Relaxed structures from a DFT study of Ga on In's site at the inversion domain boundary of the type IDB* on (10-10) in InN (P63mc)

They can include metastable forms and reference structures, such as a clean host or a free molecule. Learned potentials proposed many of the starting structures, and made any amorphous part.

A guest at one site (GaIn143N144), relaxed in r2SCAN:
288
Lattice="10.6427 0 0 0 11.4441 0 0 0 36.9844" pbc="T T T"
In 0.018 0.015 1.022
In 3.528 0.016 1.022
In 7.095 0.013 0.98
N 0.016 3.56 0.986
N 3.53 3.56 0.986
N 7.095 3.569 0.974
In 0.012 5.737 0.982
In 3.535 5.737 0.982
In 7.095 5.738 0.974
N 3.548 9.292 0.978
N 7.095 9.285 0.974
N 10.642 9.292 0.978
N 5.322 0.712 1.995
N 8.867 0.712 1.995
In 1.773 2.836 2.024
In 5.319 2.88 1.993
In 8.87 2.88 1.993
N 5.318 6.421 1.995
N 8.872 6.421 1.995
N 1.773 6.465 2.004
In 1.773 8.641 2.019
In 5.321 8.593 1.994
In 8.869 8.593 1.994
N 1.773 0.65 2.158
Ga 1.773 0.006 4.038
In 5.289 0.018 4.037
In 8.9 0.018 4.037
N 1.773 3.592 4.039
N 5.306 3.558 4.048
N 8.883 3.558 4.048
In 1.773 5.748 4.041
In 5.31 5.738 4.047
In 8.879 5.738 4.047
N 5.321 9.294 4.039
N 8.868 9.294 4.039
N 1.773 9.459 4.04
N 0.136 0.646 4.971
N 3.411 0.646 4.971
N 7.095 0.7 5.042
In 0.026 2.83 5.034
In 3.52 2.83 5.034
In 7.095 2.871 5.048
In 0.021 8.64 5.039
In 3.526 8.64 5.039
In 7.095 8.593 5.049
N 7.095 6.423 5.054
N 0.008 6.466 5.052
N 3.539 6.466 5.052
In 0.027 0.017 7.069
In 3.519 0.017 7.069
In 7.095 0.014 7.101
N 0.003 3.569 7.075
N 3.543 3.569 7.075
N 7.095 3.575 7.096
In 0.002 5.74 7.096
In 3.545 5.74 7.096
In 7.095 5.739 7.112
N 0.004 9.299 7.1
N 3.542 9.299 7.1
N 7.095 9.294 7.1
N 1.773 0.701 8.095
N 5.302 0.692 8.063
N 8.887 0.691 8.063
In 1.773 2.905 8.094
In 5.315 2.9 8.083
In 8.874 2.9 8.083
N 1.773 6.404 8.1
N 5.316 6.411 8.097
N 8.873 6.411 8.097
In 1.773 8.613 8.099
In 5.316 8.62 8.092
In 8.873 8.62 8.092
In 5.314 0.662 10.235
In 8.876 0.662 10.235
N 5.32 2.869 10.245
N 8.871 2.869 10.245
In 1.774 0.668 10.253
N 1.774 2.877 10.254
In 1.774 6.384 10.262
In 5.32 6.39 10.258
In 8.87 6.39 10.258
N 1.774 8.59 10.259
N 5.32 8.596 10.254
N 8.87 8.596 10.254
In 3.55 3.546 11.245
In 7.095 3.543 11.237
In 10.64 3.546 11.245
In 0.001 9.269 11.248
In 3.547 9.269 11.248
In 7.095 9.272 11.242
N 7.095 11.439 11.238
N 3.549 5.711 11.262
N 7.095 5.71 11.257
N 10.641 5.711 11.262
N 0 11.435 11.254
N 3.548 11.435 11.254
In -0.001 0.693 13.306
In 3.549 0.693 13.306
In 7.096 0.693 13.296
N 0 2.861 13.303
N 3.549 2.861 13.303
N 7.096 2.861 13.296
In 0 6.415 13.312
In 3.548 6.415 13.312
In 7.096 6.415 13.308
N 0 8.583 13.305
N 3.548 8.583 13.305
N 7.096 8.584 13.3
N 1.774 -0.001 14.325
N 5.325 -0.001 14.323
N 8.866 -0.001 14.323
In 1.774 3.548 14.325
In 5.323 3.548 14.324
In 8.868 3.548 14.324
N 1.774 5.72 14.33
N 5.323 5.72 14.329
N 8.868 5.72 14.329
In 1.774 9.271 14.327
In 5.323 9.271 14.326
In 8.868 9.271 14.326
In 1.774 0.69 16.377
In 5.323 0.689 16.375
In 8.868 0.689 16.375
N 1.774 2.861 16.377
N 5.323 2.86 16.376
N 8.869 2.86 16.376
In 1.774 6.411 16.38
In 5.323 6.411 16.379
In 8.869 6.411 16.379
N 1.774 8.583 16.379
N 5.322 8.583 16.377
N 8.869 8.583 16.377
N 0 0 17.402
N 3.549 0 17.402
N 7.096 0 17.403
In 0 3.55 17.402
In 3.549 3.55 17.402
In 7.096 3.55 17.403
N 0 5.721 17.404
N 3.549 5.721 17.404
N 7.096 5.721 17.405
In 0 9.272 17.403
In 3.549 9.272 17.403
In 7.096 9.272 17.403
In 0.001 0.689 19.453
In 3.549 0.689 19.453
In 7.096 0.689 19.453
N 0.001 2.861 19.452
N 3.549 2.861 19.452
N 7.096 2.861 19.453
In 0.001 6.411 19.454
In 3.549 6.411 19.454
In 7.096 6.411 19.455
N 0.001 8.583 19.453
N 3.549 8.583 19.453
N 7.096 8.583 19.453
N 1.775 0.001 20.479
N 5.322 0.001 20.48
N 8.87 0.001 20.48
In 1.775 3.551 20.477
In 5.322 3.551 20.478
In 8.87 3.551 20.478
N 1.775 5.722 20.48
N 5.322 5.722 20.48
N 8.87 5.722 20.48
In 1.775 9.274 20.478
In 5.322 9.274 20.478
In 8.87 9.274 20.478
In 1.775 0.689 22.531
In 5.322 0.689 22.531
In 8.87 0.689 22.531
N 1.775 2.861 22.528
N 5.322 2.861 22.528
N 8.87 2.861 22.529
In 1.775 6.411 22.531
In 5.322 6.411 22.532
In 8.87 6.411 22.532
N 1.775 8.584 22.529
N 5.322 8.584 22.529
N 8.87 8.584 22.529
In 0.001 3.556 23.547
In 3.548 3.556 23.547
In 7.096 3.556 23.548
In 0.001 9.278 23.548
In 3.548 9.278 23.548
In 7.096 9.278 23.548
N 0.001 0.003 23.556
N 3.548 0.003 23.556
N 7.096 0.003 23.556
N 0.001 5.724 23.556
N 3.548 5.724 23.556
N 7.096 5.725 23.556
In 0 0.689 25.615
In 3.549 0.689 25.615
In 7.096 0.689 25.615
N 0 2.855 25.599
N 3.549 2.855 25.599
N 7.096 2.855 25.599
In 0 6.411 25.614
In 3.549 6.411 25.614
In 7.096 6.411 25.614
N 0 8.577 25.6
N 3.549 8.577 25.599
N 7.096 8.577 25.6
N 1.774 0.016 26.609
N 5.322 0.016 26.611
N 8.869 0.016 26.611
In 1.774 3.529 26.601
In 5.322 3.529 26.602
In 8.869 3.529 26.602
N 1.774 5.737 26.607
N 5.322 5.737 26.607
N 8.869 5.737 26.607
In 1.774 9.252 26.602
In 5.322 9.253 26.603
In 8.869 9.253 26.603
In 1.774 0.034 28.771
In 5.323 0.034 28.774
In 8.868 0.034 28.774
N 1.774 3.548 28.763
N 5.323 3.548 28.765
N 8.868 3.548 28.765
In 1.774 5.756 28.769
In 5.322 5.756 28.77
In 8.869 5.756 28.77
N 1.774 9.271 28.764
N 5.322 9.271 28.765
N 8.869 9.271 28.765
N 0 0.709 29.776
N 3.548 0.709 29.776
N 7.095 0.708 29.782
In 0 2.875 29.757
In 3.548 2.875 29.757
In 7.095 2.874 29.76
N 0 6.431 29.771
N 3.548 6.431 29.771
N 7.095 6.431 29.773
In 0 8.597 29.757
In 3.548 8.597 29.757
In 7.095 8.598 29.76
In 0 0.007 31.827
In 3.547 0.007 31.827
In 7.095 0.009 31.836
N 0 3.561 31.815
N 3.548 3.561 31.815
N 7.095 3.56 31.819
In 0 5.729 31.822
In 3.548 5.729 31.822
In 7.095 5.729 31.825
N 0 9.284 31.815
N 3.547 9.284 31.815
N 7.095 9.285 31.818
N 1.774 0.701 32.85
In 1.774 2.874 32.839
In 5.32 2.873 32.841
In 8.871 2.873 32.841
N 1.774 6.425 32.839
N 5.32 6.425 32.841
N 8.87 6.425 32.841
In 1.774 8.597 32.839
In 5.32 8.598 32.84
In 8.87 8.598 32.84
N 5.317 0.701 32.854
N 8.873 0.701 32.854
In 1.773 0.011 34.901
In 5.311 0.014 34.908
In 8.878 0.014 34.908
N 1.773 3.564 34.888
N 5.317 3.562 34.893
N 8.872 3.562 34.893
In 1.773 5.735 34.889
In 5.319 5.734 34.892
In 8.871 5.734 34.892
N 1.773 9.285 34.889
N 5.317 9.287 34.891
N 8.872 9.287 34.891
N 0.012 0.702 35.948
N 3.535 0.702 35.948
N 7.095 0.703 35.916
In 0.004 2.874 35.919
In 3.543 2.874 35.919
In 7.095 2.873 35.911
N 0.001 6.424 35.916
N 3.545 6.424 35.916
N 7.095 6.427 35.909
In 0.002 8.596 35.918
In 3.545 8.596 35.918
In 7.095 8.598 35.909

A guest at one site (GaIn143N144), relaxed in r2SCAN:
288
Lattice="10.6427 0 0 0 11.4441 0 0 0 36.9844" pbc="T T T"
In 7.096 0.011 0.972
In 0.022 0.057 0.982
In 3.527 0.057 0.982
N 7.096 3.559 0.984
In 0.027 5.694 0.986
In 3.522 5.694 0.986
In 7.096 5.733 0.972
N 0.009 9.325 0.975
N 3.54 9.325 0.975
N 7.096 9.281 0.973
N 0.137 3.506 1.054
N 3.412 3.506 1.054
N 5.322 0.707 1.989
N 8.869 0.707 1.989
N 1.774 0.872 1.987
Ga 1.774 2.862 1.988
In 5.29 2.875 1.99
In 8.901 2.875 1.99
N 1.774 6.449 1.988
N 5.308 6.415 1.979
N 8.884 6.415 1.979
In 1.774 8.604 1.986
In 5.311 8.593 1.981
In 8.881 8.593 1.981
N 1.774 3.509 3.868
In 5.322 0.008 4.034
In 8.87 0.008 4.034
In 1.774 0.055 4.008
N 5.323 3.57 4.032
N 8.868 3.57 4.032
In 1.774 5.696 4.004
In 5.32 5.739 4.035
In 8.871 5.739 4.035
N 1.774 9.323 4.023
N 5.319 9.279 4.032
N 8.873 9.279 4.032
N 0 0.704 5.048
N 3.548 0.704 5.048
In 0.019 2.868 4.997
In 3.529 2.868 4.997
In 7.095 2.866 5.04
N 0.017 6.415 5.042
N 3.531 6.415 5.042
In 0.013 8.589 5.038
In 3.536 8.589 5.038
In 7.096 8.591 5.047
N 7.096 0.697 5.053
N 7.096 6.424 5.054
In 0.003 0.012 7.101
In 3.545 0.012 7.101
In 7.095 0.013 7.11
N 0.012 3.567 7.057
N 3.536 3.567 7.057
N 7.095 3.568 7.09
In 0.005 5.734 7.101
In 3.543 5.734 7.101
In 7.095 5.732 7.11
N 0.002 9.289 7.089
N 3.546 9.289 7.089
N 7.095 9.292 7.097
N 1.774 0.685 8.098
N 5.318 0.687 8.094
N 8.873 0.687 8.095
In 1.774 2.891 8.082
In 5.311 2.894 8.074
In 8.879 2.894 8.074
N 1.774 6.409 8.101
N 5.317 6.406 8.096
N 8.873 6.406 8.096
In 1.774 8.616 8.095
In 5.319 8.615 8.092
In 8.871 8.615 8.092
N 1.773 2.879 10.245
N 5.317 2.882 10.24
N 8.872 2.882 10.24
In 1.773 0.67 10.258
In 5.32 0.674 10.256
In 8.87 0.674 10.256
In 1.773 6.391 10.262
In 5.319 6.39 10.259
In 8.87 6.39 10.259
N 1.773 8.599 10.256
N 5.32 8.598 10.253
N 8.869 8.598 10.253
In 0 3.551 11.243
In 3.546 3.551 11.243
In 7.095 3.551 11.235
In 3.548 9.274 11.247
In 7.095 9.275 11.244
In 10.641 9.274 11.247
N 0 5.716 11.263
N 3.547 5.716 11.263
N 7.095 5.716 11.259
N 3.548 11.44 11.261
N 7.095 11.442 11.257
N 10.642 11.44 11.261
In -0.001 0.697 13.312
In 3.547 0.697 13.312
In 7.094 0.697 13.309
N -0.001 2.865 13.301
N 3.547 2.865 13.301
N 7.094 2.866 13.296
In -0.001 6.419 13.313
In 3.547 6.419 13.313
In 7.094 6.419 13.31
N -0.001 8.587 13.305
N 3.547 8.587 13.305
N 7.094 8.588 13.302
N 1.773 0.002 14.331
N 5.321 0.003 14.33
N 8.867 0.003 14.33
In 1.773 3.552 14.327
In 5.322 3.552 14.324
In 8.867 3.552 14.324
N 1.773 5.724 14.332
N 5.321 5.724 14.331
N 8.867 5.724 14.331
In 1.773 9.274 14.329
In 5.321 9.275 14.328
In 8.867 9.275 14.328
In 1.773 0.693 16.381
In 5.321 0.693 16.381
In 8.868 0.693 16.381
N 1.773 2.864 16.378
N 5.321 2.864 16.377
N 8.867 2.864 16.377
In 1.773 6.414 16.382
In 5.321 6.414 16.381
In 8.868 6.414 16.381
N 1.773 8.586 16.38
N 5.32 8.586 16.379
N 8.868 8.586 16.379
N 3.547 0.002 17.406
N 7.094 0.002 17.406
N 10.641 0.002 17.406
In 3.547 3.553 17.404
In 7.094 3.553 17.404
In 10.641 3.553 17.404
N 3.547 5.724 17.407
N 7.094 5.724 17.407
N 10.641 5.724 17.407
In 3.547 9.275 17.405
In 7.094 9.275 17.405
In 10.641 9.275 17.405
In 3.547 0.692 19.456
In 7.094 0.692 19.456
In 10.642 0.692 19.456
N 3.547 2.863 19.455
N 7.094 2.863 19.455
N 10.642 2.863 19.455
In 3.547 6.413 19.457
In 7.094 6.413 19.457
In 10.642 6.413 19.457
N 3.547 8.585 19.455
N 7.094 8.585 19.455
N 10.642 8.585 19.455
N 1.773 0.002 20.482
N 5.32 0.002 20.482
N 8.868 0.002 20.482
In 1.773 3.553 20.481
In 5.32 3.553 20.48
In 8.868 3.553 20.48
N 1.773 5.724 20.483
N 5.32 5.724 20.483
N 8.868 5.724 20.483
In 1.773 9.275 20.48
In 5.32 9.275 20.48
In 8.868 9.275 20.48
In 1.773 0.69 22.534
In 5.32 0.69 22.534
In 8.868 0.69 22.534
N 1.773 2.863 22.532
N 5.321 2.863 22.531
N 8.868 2.863 22.531
In 1.773 6.412 22.535
In 5.32 6.412 22.534
In 8.868 6.412 22.534
N 1.773 8.584 22.531
N 5.32 8.584 22.531
N 8.868 8.584 22.531
In -0.001 9.279 23.55
In 3.547 9.279 23.55
In 7.094 9.279 23.55
N -0.001 0.003 23.558
N 3.547 0.003 23.558
N 7.094 0.003 23.557
In 3.547 3.557 23.551
In 7.094 3.557 23.551
In 10.642 3.557 23.551
N 3.547 5.725 23.559
N 7.094 5.725 23.559
N 10.642 5.725 23.559
In -0.001 0.689 25.616
In 3.547 0.689 25.616
In 7.095 0.689 25.615
N 3.548 2.855 25.604
N 7.095 2.855 25.603
N 10.641 2.855 25.604
In 3.548 6.41 25.617
In 7.095 6.41 25.617
In 10.642 6.41 25.617
N -0.001 8.576 25.601
N 3.548 8.576 25.601
N 7.095 8.576 25.601
N 1.773 0.015 26.608
N 5.321 0.015 26.609
N 8.868 0.015 26.609
In 1.773 3.529 26.606
In 5.322 3.528 26.609
In 8.867 3.529 26.609
N 1.773 5.736 26.61
N 5.321 5.736 26.612
N 8.868 5.736 26.612
In 1.773 9.252 26.603
In 5.321 9.252 26.604
In 8.868 9.252 26.604
In 1.774 0.035 28.77
In 5.323 0.035 28.772
In 8.868 0.035 28.772
N 1.774 3.549 28.769
N 5.324 3.549 28.772
N 8.866 3.549 28.772
In 1.774 5.756 28.772
In 5.323 5.756 28.774
In 8.868 5.756 28.774
N 1.774 9.271 28.765
N 5.323 9.271 28.766
N 8.868 9.271 28.766
N 0 0.71 29.772
N 3.548 0.71 29.772
N 7.095 0.71 29.777
In -0.001 2.875 29.763
In 3.549 2.875 29.763
In 7.095 2.876 29.774
N 0 6.431 29.774
N 3.548 6.431 29.774
N 7.095 6.43 29.78
In 0 8.597 29.758
In 3.548 8.597 29.758
In 7.095 8.597 29.762
In -0.001 0.008 31.823
In 3.549 0.008 31.823
In 7.096 0.009 31.829
N -0.001 3.56 31.822
N 3.549 3.56 31.822
N 7.096 3.558 31.839
In 0 5.728 31.825
In 3.548 5.728 31.824
In 7.096 5.727 31.832
N 0 9.284 31.815
N 3.549 9.284 31.815
N 7.096 9.284 31.82
N 1.774 0.701 32.838
N 5.32 0.703 32.845
N 8.871 0.703 32.845
In 1.774 2.873 32.844
N 1.774 6.425 32.841
N 5.32 6.422 32.847
N 8.872 6.422 32.847
In 1.774 8.596 32.836
In 5.32 8.594 32.84
In 8.871 8.594 32.84
In 5.315 2.874 32.861
In 8.876 2.874 32.861
In 1.774 0.006 34.886
In 5.317 0.01 34.894
In 8.874 0.01 34.894
N 1.774 3.57 34.889
N 5.304 3.559 34.922
N 8.888 3.559 34.922
In 1.774 5.739 34.89
In 5.317 5.732 34.898
In 8.875 5.732 34.898
N 1.774 9.279 34.888
N 5.317 9.282 34.891
N 8.874 9.282 34.891
N 0.005 0.706 35.908
N 3.543 0.706 35.908
N 7.096 0.699 35.909
In 0.029 2.873 35.949
In 3.519 2.873 35.949
In 7.096 2.869 35.919
N 0.004 6.418 35.929
N 3.545 6.418 35.929
N 7.096 6.424 35.909
In 0.003 8.595 35.922
In 3.546 8.595 35.922
In 7.096 8.594 35.907

A guest at one site (GaIn143N144), relaxed in r2SCAN:
288
Lattice="10.6427 0 0 0 11.4441 0 0 0 36.9844" pbc="T T T"
Ga 0.001 0.003 0.965
In 3.516 0.016 0.963
In 7.128 0.016 0.963
N 0.001 3.59 0.967
N 3.534 3.556 0.976
N 7.11 3.556 0.976
In 0.001 5.745 0.967
In 3.537 5.735 0.973
In 7.107 5.735 0.973
N 3.549 9.292 0.965
N 7.096 9.292 0.965
N 0.001 9.457 0.967
N 1.638 0.646 1.9
N 9.006 0.646 1.9
N 5.322 0.699 1.97
In 1.748 2.833 1.968
In 8.896 2.833 1.968
In 5.322 2.873 1.982
N 5.322 6.421 1.982
N 1.766 6.465 1.979
N 8.878 6.465 1.98
In 1.753 8.641 1.971
In 5.322 8.595 1.981
In 8.891 8.641 1.971
In 1.746 0.014 3.991
In 5.322 0.01 4.021
In 8.898 0.014 3.991
N 1.771 3.558 4.009
N 5.322 3.564 4.03
N 8.873 3.558 4.009
In 1.772 5.737 4.018
In 5.322 5.736 4.033
In 8.872 5.737 4.018
N 1.77 9.291 4.031
N 5.322 9.284 4.03
N 8.874 9.291 4.031
N 0.001 0.709 5.049
N 3.53 0.699 5.016
N 7.114 0.699 5.016
In 0.001 2.875 5.042
In 3.543 2.869 5.034
In 7.101 2.869 5.034
N 3.544 6.422 5.048
N 7.1 6.422 5.048
In 0.001 8.586 5.047
In 3.544 8.591 5.039
In 7.1 8.591 5.039
N 0.001 6.418 5.05
In 0 0.014 7.101
In 3.542 0.016 7.084
In 7.102 0.016 7.084
N 0 3.573 7.093
N 3.545 3.57 7.086
N 7.098 3.57 7.086
In 0 5.737 7.109
In 3.546 5.736 7.105
In 7.097 5.736 7.105
N 0 9.292 7.095
N 3.547 9.295 7.089
N 7.097 9.295 7.089
N 1.775 0.688 8.093
N 5.322 0.688 8.075
N 8.868 0.688 8.093
In 1.774 2.895 8.092
In 5.322 2.895 8.084
In 8.869 2.895 8.092
N 1.775 6.411 8.1
N 5.322 6.412 8.095
N 8.869 6.411 8.1
In 1.776 8.619 8.096
In 5.322 8.621 8.09
In 8.868 8.619 8.096
In 5.321 0.664 10.244
N 5.321 2.872 10.246
In 1.775 0.666 10.256
In 8.868 0.666 10.256
N 1.774 2.874 10.254
N 8.869 2.874 10.254
In 1.774 6.39 10.262
In 5.321 6.391 10.257
In 8.869 6.39 10.262
N 1.774 8.597 10.257
N 5.321 8.598 10.252
N 8.869 8.597 10.257
In 0 3.548 11.247
In 3.549 3.547 11.244
In 7.093 3.547 11.244
In 0 9.271 11.249
In 3.549 9.272 11.248
In 7.094 9.272 11.248
N 0 5.714 11.263
N 3.549 5.713 11.261
N 7.094 5.713 11.261
N 0 11.437 11.259
N 3.551 11.438 11.256
N 7.092 11.438 11.256
In 0 0.695 13.311
In 3.549 0.695 13.309
In 7.094 0.695 13.309
N 0 2.863 13.305
N 3.548 2.863 13.303
N 7.094 2.863 13.303
In 0 6.416 13.314
In 3.548 6.416 13.313
In 7.095 6.416 13.313
N 0 8.585 13.307
N 3.548 8.585 13.305
N 7.095 8.585 13.305
N 1.775 0 14.329
N 5.321 0 14.33
N 8.868 0 14.329
In 1.774 3.55 14.328
In 5.321 3.55 14.328
In 8.868 3.55 14.328
N 1.774 5.722 14.332
N 5.321 5.722 14.332
N 8.868 5.722 14.332
In 1.774 9.272 14.329
In 5.321 9.272 14.33
In 8.868 9.272 14.329
In 1.774 0.691 16.381
In 5.321 0.691 16.381
In 8.868 0.691 16.381
N 1.774 2.862 16.38
N 5.321 2.862 16.38
N 8.869 2.862 16.38
In 1.774 6.413 16.382
In 5.321 6.413 16.383
In 8.869 6.413 16.382
N 1.774 8.584 16.381
N 5.321 8.584 16.381
N 8.869 8.584 16.381
N 0 0.001 17.407
N 3.547 0.001 17.407
N 7.095 0.001 17.407
In 0 3.551 17.405
In 3.547 3.551 17.406
In 7.095 3.551 17.406
N 0 5.722 17.407
N 3.547 5.722 17.408
N 7.095 5.722 17.408
In 0 9.273 17.406
In 3.547 9.273 17.407
In 7.095 9.273 17.407
In 0 0.69 19.457
In 3.547 0.69 19.457
In 7.095 0.69 19.458
N 0 2.862 19.456
N 3.547 2.862 19.456
N 7.095 2.862 19.456
In 0 6.412 19.457
In 3.547 6.412 19.458
In 7.095 6.412 19.458
N 0 8.584 19.457
N 3.547 8.584 19.457
N 7.095 8.584 19.457
N 1.774 0.001 20.484
N 5.321 0.001 20.484
N 8.869 0.001 20.484
In 1.774 3.552 20.481
In 5.321 3.552 20.481
In 8.869 3.552 20.481
N 1.774 5.723 20.483
N 5.321 5.723 20.483
N 8.869 5.723 20.483
In 1.774 9.274 20.482
In 5.321 9.274 20.482
In 8.869 9.274 20.482
In 1.774 0.69 22.536
In 5.321 0.69 22.536
In 8.868 0.69 22.536
N 1.774 2.862 22.532
N 5.321 2.862 22.532
N 8.868 2.862 22.532
In 1.774 6.412 22.535
In 5.321 6.412 22.535
In 8.869 6.412 22.535
N 1.774 8.584 22.533
N 5.321 8.584 22.532
N 8.868 8.584 22.533
N 0 0.003 23.56
N 3.548 0.003 23.562
N 7.095 0.003 23.562
In 0 3.557 23.55
In 3.548 3.557 23.551
In 7.095 3.557 23.551
N 0 5.725 23.558
N 3.548 5.725 23.559
N 7.095 5.725 23.559
In 0 9.279 23.551
In 3.548 9.279 23.552
In 7.095 9.279 23.552
In 0 0.689 25.618
In 3.549 0.689 25.62
In 7.094 0.689 25.62
N 0 2.855 25.601
N 3.548 2.855 25.602
N 7.095 2.855 25.602
In 0 6.411 25.616
In 3.548 6.412 25.617
In 7.094 6.412 25.617
N 0 8.577 25.602
N 3.549 8.578 25.604
N 7.094 8.578 25.604
N 1.774 0.016 26.614
N 5.321 0.018 26.62
N 8.869 0.016 26.614
In 1.774 3.529 26.604
In 5.321 3.529 26.607
In 8.869 3.529 26.604
N 1.774 5.737 26.609
N 5.321 5.736 26.612
N 8.869 5.737 26.609
In 1.774 9.252 26.605
In 5.321 9.254 26.609
In 8.869 9.252 26.605
In 1.774 0.033 28.777
In 5.322 0.033 28.786
In 8.87 0.033 28.777
N 1.774 3.547 28.766
N 5.322 3.547 28.77
N 8.869 3.547 28.766
In 1.774 5.755 28.771
In 5.322 5.755 28.774
In 8.869 5.755 28.771
N 1.774 9.27 28.767
N 5.322 9.271 28.771
N 8.87 9.27 28.767
N 0 0.707 29.783
N 3.544 0.707 29.787
N 7.1 0.707 29.787
In 0 2.873 29.759
In 3.546 2.873 29.762
In 7.097 2.873 29.762
N 0 6.43 29.772
N 3.547 6.431 29.775
N 7.096 6.431 29.775
In 0 8.596 29.76
In 3.547 8.597 29.762
In 7.097 8.597 29.762
In 0.001 0.005 31.835
In 3.538 0.008 31.842
In 7.106 0.008 31.842
N 0.001 3.561 31.815
N 3.544 3.559 31.82
N 7.1 3.559 31.82
In 0.001 5.729 31.822
In 3.546 5.728 31.825
In 7.098 5.728 31.825
N 0.001 9.282 31.817
N 3.544 9.284 31.819
N 7.1 9.284 31.819
N 5.322 0.701 32.844
In 1.77 2.873 32.845
In 5.322 2.872 32.837
In 8.874 2.873 32.845
N 1.772 6.422 32.844
N 5.322 6.425 32.836
N 8.871 6.422 32.844
In 1.772 8.595 32.844
In 5.322 8.597 32.835
In 8.872 8.595 32.844
N 1.762 0.7 32.876
N 8.882 0.7 32.876
In 1.756 0.013 34.934
In 5.322 0.011 34.893
In 8.888 0.013 34.934
N 1.758 3.557 34.898
N 5.322 3.566 34.886
N 8.886 3.557 34.898
In 1.762 5.735 34.895
In 5.322 5.736 34.886
In 8.882 5.735 34.895
N 1.775 9.29 34.89
N 5.322 9.283 34.885
N 8.869 9.29 34.89
N 3.549 0.711 35.907
N 7.095 0.711 35.907
In 0.001 2.835 35.937
In 3.547 2.879 35.906
In 7.097 2.879 35.906
N 3.545 6.42 35.907
N 7.099 6.42 35.907
N 0.001 6.464 35.916
In 0.001 8.64 35.932
In 3.548 8.592 35.906
In 7.096 8.592 35.906
N 0.001 0.648 36.07
